Relaxed structures from a DFT study of Rh on Mo's site in free-standing monolayer 2H-MoTe2

They can include metastable forms and reference structures, such as a clean host or a free molecule. Learned potentials proposed many of the starting structures, and made any amorphous part.

A slab (Mo35RhTe72, charge +2, net moment 1 μB), relaxed in r2SCAN+rVV10:
108
Lattice="21.2375 0 0 -10.6187 18.3922 0 0 0 20" pbc="T T F"
Te 14.152 2.046 8.197
Te 17.688 2.036 8.191
Te 3.599 2.078 8.168
Te 7.106 2.05 8.21
Te 10.629 2.051 8.199
Te -1.757 5.091 8.187
Te 1.784 5.127 8.162
Te 5.329 5.129 8.209
Te 8.863 5.117 8.201
Te 12.394 5.114 8.204
Te 15.931 5.104 8.211
Te -3.544 8.164 8.207
Te -0.001 8.158 8.22
Te 3.547 8.174 8.202
Te 7.09 8.179 8.2
Te 10.625 8.177 8.204
Te 14.157 8.174 8.196
Te -5.321 11.241 8.207
Te -1.779 11.234 8.2
Te 1.761 11.233 8.203
Te 5.304 11.23 8.205
Te 8.848 11.233 8.197
Te 12.385 11.246 8.212
Te -7.088 14.325 8.187
Te -3.554 14.312 8.22
Te -0.01 14.301 8.203
Te 3.52 14.294 8.2
Te 7.049 14.28 8.2
Te 10.607 14.302 8.19
Te 8.775 17.327 8.197
Te -5.286 17.373 8.162
Te -1.766 17.377 8.202
Te 1.759 17.37 8.205
Te 5.272 17.357 8.199
Te 0.055 1.984 8.317
Te -8.872 17.447 8.317
Mo 10.617 0.011 10.001
Mo 14.15 0.009 10.001
Mo 3.669 0.077 9.999
Mo 15.928 3.045 10
Mo 1.901 3.138 9.999
Mo 5.33 3.078 10.001
Mo 8.87 3.075 10.002
Mo 12.397 3.068 10.001
Mo 19.437 3.064 9.998
Mo -3.517 6.109 10
Mo 0.014 6.079 10
Mo 3.531 6.128 10.001
Mo 7.098 6.144 10.002
Mo 10.626 6.135 10.002
Mo 14.161 6.137 10.001
Mo -1.781 9.191 10
Mo 1.779 9.19 10
Mo 5.318 9.189 10.001
Mo 8.855 9.203 10.001
Mo 12.395 9.197 10.001
Mo 15.915 9.189 10.001
Mo 7.083 12.249 10.001
Mo -7.087 12.293 10.001
Mo -3.549 12.253 10
Mo -0.011 12.255 10
Mo 3.532 12.256 10.001
Mo 10.601 12.273 10.001
Mo -1.77 15.338 10.001
Mo 1.762 15.323 10.001
Mo 5.291 15.316 10
Mo 8.824 15.316 10
Mo 12.372 15.3 9.999
Mo -5.347 15.365 10
Rh 10.418 18.275 9.994
Mo -3.546 18.385 10.001
Mo 7.058 18.376 9.999
Te 0.054 1.981 11.677
Te -8.876 17.448 11.677
Te 7.105 2.05 11.793
Te 14.153 2.046 11.805
Te 17.689 2.036 11.809
Te 3.597 2.077 11.832
Te 10.629 2.051 11.804
Te -1.757 5.089 11.812
Te 1.783 5.126 11.838
Te 5.328 5.129 11.793
Te 8.863 5.117 11.803
Te 12.394 5.114 11.799
Te 15.931 5.103 11.79
Te -3.544 8.163 11.794
Te -0.001 8.157 11.781
Te 3.546 8.174 11.799
Te 7.09 8.18 11.803
Te 10.625 8.178 11.799
Te 14.157 8.174 11.806
Te -5.321 11.242 11.794
Te -1.779 11.234 11.801
Te 1.761 11.233 11.798
Te 5.304 11.231 11.797
Te 8.849 11.234 11.805
Te 12.385 11.246 11.79
Te -7.089 14.326 11.812
Te -3.555 14.312 11.781
Te -0.01 14.301 11.798
Te 3.521 14.294 11.801
Te 7.05 14.281 11.801
Te 10.608 14.302 11.809
Te 8.778 17.33 11.8
Te -5.287 17.373 11.838
Te -1.766 17.376 11.8
Te 1.76 17.37 11.797
Te 5.274 17.357 11.801

A slab (Mo35RhTe72, net moment 1 μB), relaxed in r2SCAN+rVV10:
108
Lattice="21.2375 0 0 -10.6187 18.3922 0 0 0 20" pbc="T T F"
Te 7.103 2.04 8.22
Te 10.629 2.046 8.205
Te 14.16 2.044 8.198
Te 17.704 2.029 8.212
Te 3.604 2.08 8.161
Te -1.755 5.117 8.163
Te 1.779 5.116 8.176
Te 5.318 5.131 8.221
Te 8.859 5.115 8.2
Te 12.397 5.112 8.209
Te 15.942 5.106 8.218
Te -3.539 8.173 8.209
Te 0.004 8.163 8.227
Te 3.542 8.181 8.195
Te 7.086 8.182 8.205
Te 10.625 8.18 8.209
Te 14.162 8.177 8.198
Te -5.311 11.242 8.208
Te -1.773 11.238 8.197
Te 1.76 11.236 8.204
Te 5.299 11.231 8.207
Te 8.85 11.241 8.198
Te 12.392 11.254 8.219
Te -7.067 14.316 8.166
Te -3.548 14.315 8.226
Te -0.008 14.299 8.204
Te 3.514 14.29 8.196
Te 7.039 14.277 8.204
Te 10.612 14.318 8.211
Te 5.263 17.349 8.202
Te 8.73 17.303 8.16
Te -5.296 17.375 8.175
Te -1.762 17.369 8.195
Te 1.757 17.366 8.207
Te 0.042 1.943 8.37
Te -8.908 17.458 8.366
Mo 10.614 -0.001 10
Mo 14.142 0.004 10
Mo 3.676 0.108 10
Mo 15.926 3.048 10
Mo -1.803 3.145 10
Mo 1.931 3.126 10
Mo 5.326 3.075 10
Mo 8.873 3.078 10
Mo 12.402 3.062 10
Mo -3.502 6.125 10
Mo 0 6.086 10
Mo 7.102 6.145 10
Mo 10.623 6.134 10
Mo 14.166 6.142 10
Mo 3.517 6.158 10
Mo -1.777 9.206 10
Mo 1.787 9.199 10
Mo 5.305 9.192 10
Mo 8.853 9.21 10
Mo 12.401 9.198 10
Mo 15.921 9.193 10
Mo 7.075 12.244 10
Mo -7.067 12.297 10
Mo -3.535 12.251 10
Mo -0.011 12.255 10
Mo 3.527 12.26 10
Mo 10.602 12.27 10
Mo -8.802 15.264 10
Mo -1.758 15.341 10
Mo 1.762 15.316 10
Mo 5.271 15.306 10
Mo 8.8 15.313 10
Mo -5.347 15.35 10
Rh 10.328 18.214 10
Mo -3.526 18.36 10
Mo 7.037 18.352 10
Te 0.042 1.943 11.63
Te -8.908 17.458 11.634
Te 7.103 2.04 11.78
Te 10.629 2.046 11.795
Te 14.16 2.044 11.802
Te 17.704 2.029 11.788
Te 3.604 2.08 11.839
Te -1.755 5.117 11.837
Te 1.779 5.116 11.824
Te 5.318 5.131 11.779
Te 8.859 5.115 11.8
Te 12.397 5.112 11.791
Te 15.942 5.106 11.782
Te -3.539 8.173 11.791
Te 0.004 8.163 11.773
Te 3.542 8.181 11.805
Te 7.086 8.182 11.795
Te 10.625 8.18 11.791
Te 14.162 8.177 11.802
Te -5.311 11.242 11.792
Te -1.773 11.238 11.803
Te 1.76 11.236 11.796
Te 5.299 11.231 11.793
Te 8.85 11.241 11.802
Te 12.392 11.254 11.781
Te -7.067 14.316 11.834
Te -3.548 14.314 11.774
Te -0.008 14.299 11.796
Te 3.514 14.29 11.804
Te 7.039 14.277 11.795
Te 10.612 14.318 11.789
Te 5.263 17.349 11.798
Te 8.73 17.303 11.84
Te -5.296 17.375 11.825
Te -1.762 17.369 11.805
Te 1.757 17.365 11.793

A slab (Mo35RhTe72, net moment 3 μB), relaxed in r2SCAN+rVV10:
108
Lattice="21.2375 0 0 -10.6187 18.3922 0 0 0 20" pbc="T T F"
Te -1.76 5.19 8.119
Te 5.247 17.326 8.118
Te 3.546 2.044 8.204
Te 7.086 2.049 8.206
Te 10.622 2.047 8.199
Te 14.167 2.031 8.209
Te 1.762 5.142 8.18
Te 5.305 5.114 8.215
Te 8.854 5.111 8.206
Te 12.401 5.104 8.213
Te 15.946 5.112 8.209
Te -3.543 8.188 8.211
Te 0.005 8.193 8.217
Te 3.544 8.183 8.204
Te 7.084 8.174 8.202
Te 10.622 8.173 8.206
Te 14.16 8.174 8.2
Te -5.305 11.239 8.203
Te -1.768 11.247 8.2
Te 1.765 11.246 8.198
Te 5.306 11.236 8.204
Te 8.845 11.244 8.214
Te 12.39 11.235 8.206
Te -7.052 14.288 8.199
Te -3.526 14.3 8.203
Te -0.003 14.304 8.2
Te 3.529 14.296 8.217
Te 7.051 14.3 8.18
Te 10.624 14.303 8.203
Te -8.771 17.328 8.194
Te -5.278 17.36 8.199
Te -1.765 17.372 8.204
Te 1.759 17.372 8.21
Te 17.729 2.029 8.261
Te 8.879 17.416 8.35
Te -0.022 2 8.35
Mo 7.088 0.002 10
Mo 10.61 0.01 10
Mo 1.827 3.148 10
Mo 5.315 3.061 10
Mo 8.857 3.066 10
Mo 12.39 3.05 10
Mo 15.914 3.077 10
Mo -1.787 3.294 10
Mo -3.503 6.138 10
Mo -0.015 6.133 10
Mo 3.523 6.145 10
Mo 7.083 6.136 10
Mo 10.624 6.131 10
Mo 14.175 6.141 10
Mo -1.774 9.217 10
Mo 1.782 9.215 10
Mo 5.317 9.195 10
Mo 8.85 9.194 10
Mo 12.394 9.193 10
Mo 15.918 9.203 10
Mo 3.532 12.246 10
Mo -7.073 12.257 10
Mo -3.535 12.262 10
Mo -0.002 12.266 10
Mo 7.062 12.273 10
Mo 10.627 12.263 10
Mo 8.811 15.242 10
Mo -8.816 15.297 10
Mo -5.292 15.32 10
Mo -1.765 15.327 10
Mo 1.753 15.325 10
Mo 5.303 15.343 10
Rh -10.411 18.275 10.001
Mo 6.875 18.298 10
Mo -7.035 18.381 10
Mo 3.554 18.361 10
Te -0.022 1.999 11.65
Te 17.729 2.029 11.739
Te 8.879 17.416 11.651
Te 3.546 2.044 11.797
Te 7.086 2.049 11.795
Te 10.622 2.047 11.8
Te 14.167 2.031 11.79
Te 1.762 5.142 11.821
Te 5.306 5.114 11.786
Te 8.854 5.111 11.794
Te 12.401 5.104 11.787
Te 15.945 5.112 11.79
Te -3.544 8.188 11.789
Te 0.005 8.194 11.783
Te 3.544 8.184 11.796
Te 7.084 8.175 11.797
Te 10.622 8.173 11.794
Te 14.16 8.174 11.8
Te -5.305 11.239 11.797
Te -1.768 11.248 11.8
Te 1.765 11.246 11.802
Te 5.306 11.236 11.796
Te 8.845 11.244 11.785
Te 12.39 11.235 11.794
Te -7.052 14.288 11.801
Te -3.526 14.3 11.797
Te -0.003 14.305 11.8
Te 3.529 14.296 11.782
Te 7.051 14.3 11.819
Te 10.624 14.303 11.797
Te -8.771 17.327 11.807
Te -5.278 17.36 11.801
Te -1.765 17.372 11.796
Te 1.759 17.372 11.789
Te -1.76 5.19 11.882
Te 5.247 17.326 11.881

A slab (Mo35RhTe72, net moment 1 μB), relaxed in r2SCAN+rVV10:
108
Lattice="21.2375 0 0 -10.6187 18.3922 0 0 0 20" pbc="T T F"
Te 3.537 2.031 8.213
Te 7.079 2.044 8.199
Te 10.611 2.045 8.204
Te 14.14 2.036 8.219
Te 17.651 2.069 8.182
Te -1.772 5.134 8.162
Te 1.758 5.126 8.161
Te 5.297 5.108 8.218
Te 8.844 5.111 8.209
Te 12.384 5.111 8.203
Te 15.927 5.126 8.22
Te -3.543 8.184 8.197
Te -0.002 8.169 8.226
Te 3.541 8.176 8.208
Te 7.078 8.176 8.198
Te 10.615 8.177 8.208
Te 14.153 8.179 8.205
Te -5.302 11.233 8.206
Te -1.763 11.238 8.203
Te 1.77 11.24 8.196
Te 5.309 11.241 8.207
Te 12.388 11.239 8.198
Te 8.846 11.25 8.219
Te -7.047 14.281 8.207
Te -3.518 14.291 8.197
Te 0.004 14.299 8.203
Te 3.543 14.309 8.225
Te 7.064 14.312 8.171
Te 10.622 14.313 8.207
Te -8.739 17.31 8.165
Te -5.265 17.349 8.199
Te -1.761 17.366 8.207
Te 1.757 17.368 8.197
Te 5.278 17.36 8.161
Te -0.031 1.949 8.37
Te 8.892 17.445 8.359
Mo 7.091 0.003 10
Mo 10.619 0 10
Mo 17.539 0.055 10
Mo 5.314 3.052 10
Mo 8.84 3.061 10
Mo 12.369 3.071 10
Mo 15.911 3.073 10
Mo 1.812 3.158 10
Mo 19.34 3.166 10
Mo 0.001 6.093 10
Mo 3.506 6.129 10
Mo 7.074 6.141 10
Mo 10.618 6.132 10
Mo 14.144 6.143 10
Mo -3.511 6.157 10
Mo -5.308 9.194 10
Mo -1.787 9.203 10
Mo 1.779 9.209 10
Mo 5.318 9.194 10
Mo 8.84 9.195 10
Mo 12.386 9.206 10
Mo 3.534 12.249 10
Mo 14.16 12.246 10
Mo -3.53 12.261 10
Mo 0.008 12.257 10
Mo 7.065 12.292 10
Mo 10.635 12.269 10
Mo -8.813 15.314 10
Mo -5.275 15.311 10
Mo -1.765 15.317 10
Mo 1.755 15.337 10
Mo 5.337 15.347 10
Mo 8.806 15.262 10
Rh -10.357 18.207 10
Mo -7.034 18.352 10
Mo 3.526 18.355 10
Te -0.031 1.949 11.629
Te 8.892 17.446 11.641
Te 3.537 2.03 11.787
Te 7.079 2.044 11.801
Te 10.611 2.045 11.796
Te 14.14 2.036 11.781
Te 17.651 2.069 11.818
Te -1.772 5.134 11.838
Te 1.758 5.126 11.839
Te 5.297 5.108 11.783
Te 8.843 5.111 11.791
Te 12.384 5.111 11.798
Te 15.927 5.126 11.78
Te -3.543 8.183 11.803
Te -0.002 8.168 11.774
Te 3.541 8.176 11.792
Te 7.078 8.176 11.802
Te 10.615 8.177 11.792
Te 14.153 8.179 11.795
Te -5.302 11.233 11.794
Te -1.763 11.238 11.797
Te 1.77 11.24 11.804
Te 5.309 11.241 11.793
Te 12.388 11.239 11.802
Te 8.846 11.25 11.781
Te -7.047 14.281 11.793
Te -3.518 14.291 11.803
Te 0.004 14.299 11.797
Te 3.543 14.309 11.775
Te 7.064 14.312 11.83
Te 10.622 14.313 11.793
Te -8.739 17.31 11.834
Te -5.266 17.349 11.801
Te -1.761 17.366 11.793
Te 1.757 17.368 11.804
Te 5.278 17.36 11.839

A slab (Mo35RhTe72, net moment 1 μB), relaxed in r2SCAN+rVV10:
108
Lattice="21.2375 0 0 -10.6187 18.3922 0 0 0 20" pbc="T T F"
Te 7.106 2.039 8.221
Te 10.633 2.045 8.204
Te 14.165 2.043 8.199
Te 17.712 2.023 8.221
Te 3.603 2.077 8.165
Te -1.751 5.126 8.155
Te 1.779 5.119 8.175
Te 5.32 5.129 8.22
Te 8.862 5.113 8.201
Te 12.402 5.11 8.211
Te 15.948 5.106 8.217
Te -3.536 8.175 8.211
Te 0.008 8.166 8.226
Te 3.546 8.182 8.195
Te 7.09 8.181 8.207
Te 10.629 8.177 8.208
Te 14.165 8.175 8.199
Te -5.308 11.243 8.207
Te -1.77 11.24 8.197
Te 1.764 11.238 8.204
Te 5.303 11.231 8.205
Te 8.853 11.238 8.198
Te 12.395 11.25 8.221
Te -7.067 14.317 8.173
Te -3.545 14.314 8.227
Te -0.005 14.299 8.203
Te 3.518 14.289 8.196
Te 7.048 14.279 8.211
Te 10.619 14.311 8.204
Te 5.263 17.345 8.195
Te 8.737 17.303 8.162
Te -5.286 17.372 8.171
Te -1.756 17.369 8.195
Te 1.762 17.365 8.209
Te 0.038 1.935 8.376
Te -8.891 17.452 8.36
Mo 10.617 0.001 10.001
Mo 14.151 0.002 10
Mo 3.687 0.095 10.001
Mo 1.925 3.131 10
Mo 5.329 3.074 10
Mo 8.878 3.076 10.001
Mo 12.405 3.059 10.001
Mo 15.928 3.05 10
Mo -1.798 3.166 10
Mo -3.498 6.125 10
Mo 0.001 6.091 10
Mo 7.104 6.143 10
Mo 10.626 6.132 10.001
Mo 14.173 6.14 10.001
Mo 3.52 6.158 10
Mo -1.772 9.208 10
Mo 1.791 9.201 10
Mo 5.309 9.193 10
Mo 8.859 9.207 10.001
Mo 12.403 9.193 10.001
Mo 15.922 9.196 10.001
Mo 7.079 12.24 10
Mo -7.063 12.295 10.001
Mo -3.534 12.251 10.001
Mo -0.008 12.258 10
Mo 3.533 12.26 10
Mo 10.604 12.271 10.001
Mo -8.813 15.268 10.001
Mo -1.754 15.34 10.001
Mo 1.765 15.314 10
Mo 5.272 15.311 10
Mo 8.822 15.312 10
Mo -5.342 15.351 10.001
Rh 10.352 18.186 10.001
Mo 7.033 18.332 10
Mo -3.521 18.358 10.001
Te 0.038 1.935 11.624
Te -8.892 17.452 11.642
Te 7.106 2.039 11.78
Te 10.633 2.045 11.797
Te 14.165 2.043 11.802
Te 17.712 2.023 11.779
Te 3.602 2.078 11.835
Te -1.75 5.126 11.845
Te 1.779 5.119 11.825
Te 5.319 5.13 11.78
Te 8.862 5.113 11.8
Te 12.402 5.11 11.79
Te 15.948 5.105 11.784
Te -3.536 8.175 11.79
Te 0.008 8.166 11.774
Te 3.546 8.182 11.804
Te 7.089 8.181 11.794
Te 10.628 8.177 11.793
Te 14.166 8.175 11.803
Te -5.307 11.243 11.794
Te -1.769 11.24 11.804
Te 1.764 11.238 11.796
Te 5.303 11.231 11.795
Te 8.852 11.238 11.803
Te 12.395 11.25 11.781
Te -7.067 14.317 11.829
Te -3.544 14.314 11.774
Te -0.004 14.299 11.798
Te 3.518 14.289 11.804
Te 7.048 14.279 11.789
Te 10.618 14.311 11.797
Te 5.263 17.344 11.805
Te 8.736 17.303 11.839
Te -5.286 17.372 11.83
Te -1.756 17.369 11.806
Te 1.762 17.365 11.791

A slab (Mo35RhTe72, charge +1), relaxed in r2SCAN+rVV10:
108
Lattice="21.2375 0 0 -10.6187 18.3922 0 0 0 20" pbc="T T F"
Te 7.117 2.047 8.217
Te 10.633 2.046 8.203
Te 14.156 2.041 8.195
Te 17.697 2.025 8.198
Te 3.632 2.097 8.153
Te -1.748 5.072 8.186
Te 1.792 5.113 8.173
Te 5.332 5.14 8.217
Te 8.866 5.119 8.197
Te 12.398 5.112 8.206
Te 15.937 5.097 8.214
Te 0 8.149 8.225
Te -3.541 8.157 8.211
Te 3.544 8.18 8.194
Te 7.089 8.185 8.203
Te 10.626 8.18 8.206
Te 14.16 8.175 8.196
Te -5.325 11.247 8.211
Te -1.783 11.232 8.199
Te 1.755 11.23 8.205
Te 5.296 11.23 8.204
Te 8.846 11.238 8.195
Te 12.383 11.253 8.214
Te -7.1 14.342 8.186
Te -3.561 14.318 8.225
Te -0.015 14.297 8.204
Te 3.512 14.289 8.197
Te 7.036 14.271 8.201
Te 10.603 14.313 8.199
Te 5.259 17.349 8.201
Te 8.738 17.306 8.175
Te -5.295 17.387 8.173
Te -1.763 17.371 8.194
Te 1.754 17.363 8.205
Te 0.086 1.944 8.347
Te -8.893 17.494 8.347
Mo 10.615 0 10
Mo 14.14 0.006 10
Mo 3.677 0.134 10
Mo 15.928 3.036 10
Mo 1.955 3.117 10
Mo 5.343 3.085 10
Mo 8.882 3.083 10
Mo 12.405 3.063 10
Mo 19.451 3.052 10
Mo -3.508 6.097 10
Mo 0.01 6.07 10
Mo 10.627 6.135 10
Mo 14.166 6.138 10
Mo 3.529 6.156 10
Mo 7.112 6.15 10
Mo -1.78 9.192 10
Mo 1.783 9.189 10
Mo 5.308 9.193 10
Mo 8.856 9.211 10
Mo 12.399 9.199 10
Mo 15.916 9.189 10
Mo 7.075 12.242 10
Mo -7.091 12.305 10
Mo -3.548 12.254 10
Mo -0.018 12.251 10
Mo 3.526 12.257 10
Mo 10.593 12.276 10
Mo -1.769 15.341 10
Mo 1.759 15.316 10
Mo 5.275 15.307 10
Mo 8.801 15.32 10
Mo 12.37 15.317 10
Mo -5.358 15.365 10
Rh 10.329 18.225 10
Mo -3.524 18.369 10
Mo 7.049 18.354 10
Te 0.086 1.944 11.653
Te -8.893 17.494 11.653
Te 7.117 2.047 11.783
Te 10.633 2.047 11.797
Te 14.156 2.041 11.805
Te 17.697 2.025 11.801
Te 3.632 2.097 11.847
Te -1.748 5.072 11.813
Te 1.792 5.113 11.826
Te 5.332 5.14 11.783
Te 8.866 5.119 11.803
Te 12.398 5.112 11.793
Te 15.937 5.097 11.785
Te 0 8.149 11.775
Te -3.541 8.157 11.789
Te 3.544 8.18 11.806
Te 7.089 8.185 11.797
Te 10.626 8.18 11.794
Te 14.16 8.175 11.804
Te -5.325 11.246 11.789
Te -1.783 11.232 11.801
Te 1.755 11.23 11.795
Te 5.296 11.23 11.795
Te 8.846 11.238 11.805
Te 12.383 11.253 11.785
Te -7.1 14.341 11.814
Te -3.561 14.318 11.775
Te -0.015 14.297 11.795
Te 3.512 14.289 11.803
Te 7.036 14.271 11.798
Te 10.603 14.313 11.801
Te 5.259 17.349 11.799
Te 8.738 17.306 11.825
Te -5.295 17.387 11.827
Te -1.763 17.371 11.806
Te 1.754 17.364 11.795

A slab (Mo35RhTe72, charge +1, net moment 2 μB), relaxed in r2SCAN+rVV10:
108
Lattice="21.2375 0 0 -10.6187 18.3922 0 0 0 20" pbc="T T F"
Te 7.092 2.049 8.207
Te 14.143 2.049 8.208
Te 3.574 2.052 8.183
Te 10.618 2.052 8.198
Te 17.661 2.052 8.184
Te -1.769 5.11 8.17
Te 1.767 5.109 8.17
Te 5.312 5.122 8.209
Te 8.85 5.118 8.202
Te 12.385 5.118 8.202
Te 15.924 5.121 8.209
Te -3.544 8.172 8.203
Te -0.001 8.156 8.222
Te 3.542 8.172 8.203
Te 7.083 8.182 8.199
Te 10.618 8.183 8.203
Te 14.153 8.181 8.199
Te -5.309 11.237 8.203
Te -1.768 11.233 8.2
Te 1.767 11.233 8.201
Te 5.307 11.237 8.204
Te 8.848 11.248 8.207
Te 12.387 11.248 8.206
Te -7.061 14.303 8.193
Te -3.531 14.3 8.21
Te 0 14.298 8.201
Te 3.53 14.3 8.211
Te 7.059 14.303 8.195
Te 10.617 14.318 8.201
Te -5.262 17.357 8.172
Te -1.759 17.371 8.201
Te 1.757 17.371 8.202
Te 5.259 17.357 8.174
Te -8.793 17.384 8.26
Te 8.788 17.384 8.26
Te -0.002 1.928 8.362
Mo 3.667 0.032 10
Mo 10.617 0.011 9.999
Mo 17.568 0.032 10.001
Mo 1.859 3.12 10
Mo 5.318 3.072 9.999
Mo 8.857 3.074 9.998
Mo 12.378 3.074 9.999
Mo 15.917 3.073 10
Mo 19.376 3.122 10.001
Mo -3.521 6.127 9.999
Mo -0.001 6.079 10
Mo 3.519 6.127 9.999
Mo 7.084 6.144 9.999
Mo 10.618 6.14 9.998
Mo 14.152 6.144 9.999
Mo -1.78 9.193 9.999
Mo 1.779 9.193 9.999
Mo 5.314 9.194 9.999
Mo 8.848 9.205 9.999
Mo 12.388 9.205 9.999
Mo 15.922 9.194 9.998
Mo -7.075 12.27 9.999
Mo -3.537 12.252 9.999
Mo -0.001 12.255 9.999
Mo 3.535 12.252 10
Mo 7.073 12.27 10
Mo 10.618 12.279 10
Mo -8.823 15.308 10
Mo -5.306 15.339 9.999
Mo -1.761 15.328 9.999
Mo 1.759 15.329 10
Mo 5.305 15.339 10.001
Mo 8.822 15.308 10.001
Rh 10.616 18.167 10.002
Mo -3.53 18.385 9.999
Mo 3.528 18.385 10
Te -0.002 1.929 11.64
Te -8.791 17.383 11.742
Te 8.787 17.384 11.744
Te 7.093 2.049 11.79
Te 14.142 2.05 11.791
Te 3.575 2.052 11.817
Te 10.617 2.052 11.8
Te 17.66 2.053 11.817
Te -1.769 5.111 11.83
Te 1.767 5.11 11.829
Te 5.312 5.122 11.789
Te 8.851 5.118 11.795
Te 12.385 5.118 11.795
Te 15.923 5.122 11.789
Te -3.544 8.172 11.795
Te -0.001 8.157 11.777
Te 3.542 8.172 11.796
Te 7.083 8.181 11.799
Te 10.618 8.183 11.794
Te 14.153 8.182 11.798
Te -5.308 11.237 11.794
Te -1.769 11.233 11.798
Te 1.766 11.233 11.798
Te 5.307 11.237 11.796
Te 8.849 11.248 11.793
Te 12.388 11.248 11.792
Te -7.06 14.302 11.805
Te -3.531 14.3 11.788
Te -0.001 14.298 11.798
Te 3.529 14.3 11.789
Te 7.059 14.302 11.806
Te 10.618 14.317 11.799
Te -5.261 17.357 11.826
Te -1.759 17.371 11.796
Te 1.756 17.372 11.797
Te 5.258 17.357 11.828

A slab (Mo35RhTe72, charge +2, net moment 1 μB), relaxed in HSE06:
108
Lattice="21.0747 0 0 -10.5374 18.2512 0 0 0 20" pbc="T T F"
Te 7.054 2.033 8.217
Te 10.549 2.034 8.207
Te 14.044 2.029 8.203
Te 17.552 2.019 8.2
Te 3.575 2.064 8.178
Te -1.744 5.05 8.194
Te 1.771 5.089 8.166
Te 5.288 5.093 8.216
Te 8.795 5.078 8.207
Te 12.299 5.074 8.211
Te 15.81 5.064 8.221
Te -3.517 8.102 8.213
Te -0.002 8.093 8.229
Te 3.519 8.113 8.208
Te 7.036 8.119 8.207
Te 10.544 8.115 8.211
Te 14.049 8.111 8.203
Te -1.766 11.148 8.206
Te 1.746 11.146 8.211
Te 5.26 11.144 8.212
Te 8.779 11.148 8.203
Te -5.279 11.154 8.213
Te 12.291 11.161 8.221
Te -7.035 14.216 8.193
Te -3.529 14.202 8.229
Te -0.012 14.19 8.21
Te 3.491 14.183 8.206
Te 6.992 14.169 8.209
Te 10.525 14.192 8.199
Te -5.245 17.24 8.166
Te -1.752 17.242 8.208
Te 1.744 17.235 8.213
Te 5.229 17.223 8.209
Te 8.701 17.191 8.194
Te 0.054 1.96 8.331
Te -8.812 17.318 8.331
Mo 10.534 0.009 10.001
Mo 14.038 0.008 10.001
Mo 3.644 0.074 10
Mo 12.303 3.043 10.001
Mo 15.804 3.018 10.001
Mo 19.288 3.041 10
Mo 1.885 3.119 10
Mo 5.295 3.058 10
Mo 8.804 3.052 10.001
Mo 0.014 6.027 10
Mo -3.486 6.064 10
Mo 3.502 6.085 10.001
Mo 7.044 6.098 10.001
Mo 10.544 6.088 10.001
Mo 14.053 6.091 10.001
Mo -1.769 9.122 10
Mo 1.766 9.119 10.001
Mo 5.275 9.119 10.001
Mo 8.787 9.134 10.001
Mo 12.301 9.126 10.001
Mo 15.794 9.118 10.001
Mo -7.028 12.2 10
Mo -3.522 12.157 10
Mo -0.013 12.16 10.001
Mo 3.503 12.163 10.001
Mo 7.026 12.153 10.001
Mo 10.516 12.179 10
Mo -5.31 15.25 10
Mo -1.757 15.221 10
Mo 1.747 15.203 10.001
Mo 5.245 15.196 10
Mo 8.753 15.209 10
Mo 12.278 15.183 10
Rh 10.315 18.123 9.999
Mo -3.517 18.241 10
Mo 7.01 18.227 10
Te 0.054 1.96 11.669
Te -8.812 17.318 11.668
Te 7.054 2.033 11.784
Te 10.549 2.034 11.795
Te 14.044 2.029 11.798
Te 17.552 2.018 11.801
Te 3.575 2.064 11.822
Te -1.744 5.05 11.807
Te 1.77 5.088 11.834
Te 5.288 5.093 11.785
Te 8.795 5.078 11.795
Te 12.3 5.074 11.791
Te 15.81 5.064 11.781
Te -3.517 8.101 11.788
Te -0.002 8.093 11.772
Te 3.518 8.113 11.793
Te 7.036 8.119 11.795
Te 10.544 8.115 11.791
Te 14.049 8.111 11.799
Te -1.766 11.148 11.794
Te 1.746 11.146 11.79
Te 5.261 11.144 11.789
Te 8.779 11.149 11.798
Te -5.28 11.154 11.788
Te 12.291 11.161 11.78
Te -7.035 14.216 11.807
Te -3.53 14.202 11.771
Te -0.012 14.19 11.791
Te 3.491 14.183 11.795
Te 6.993 14.169 11.791
Te 10.524 14.193 11.801
Te -5.245 17.24 11.834
Te -1.752 17.242 11.793
Te 1.744 17.235 11.789
Te 5.23 17.223 11.792
Te 8.701 17.191 11.806
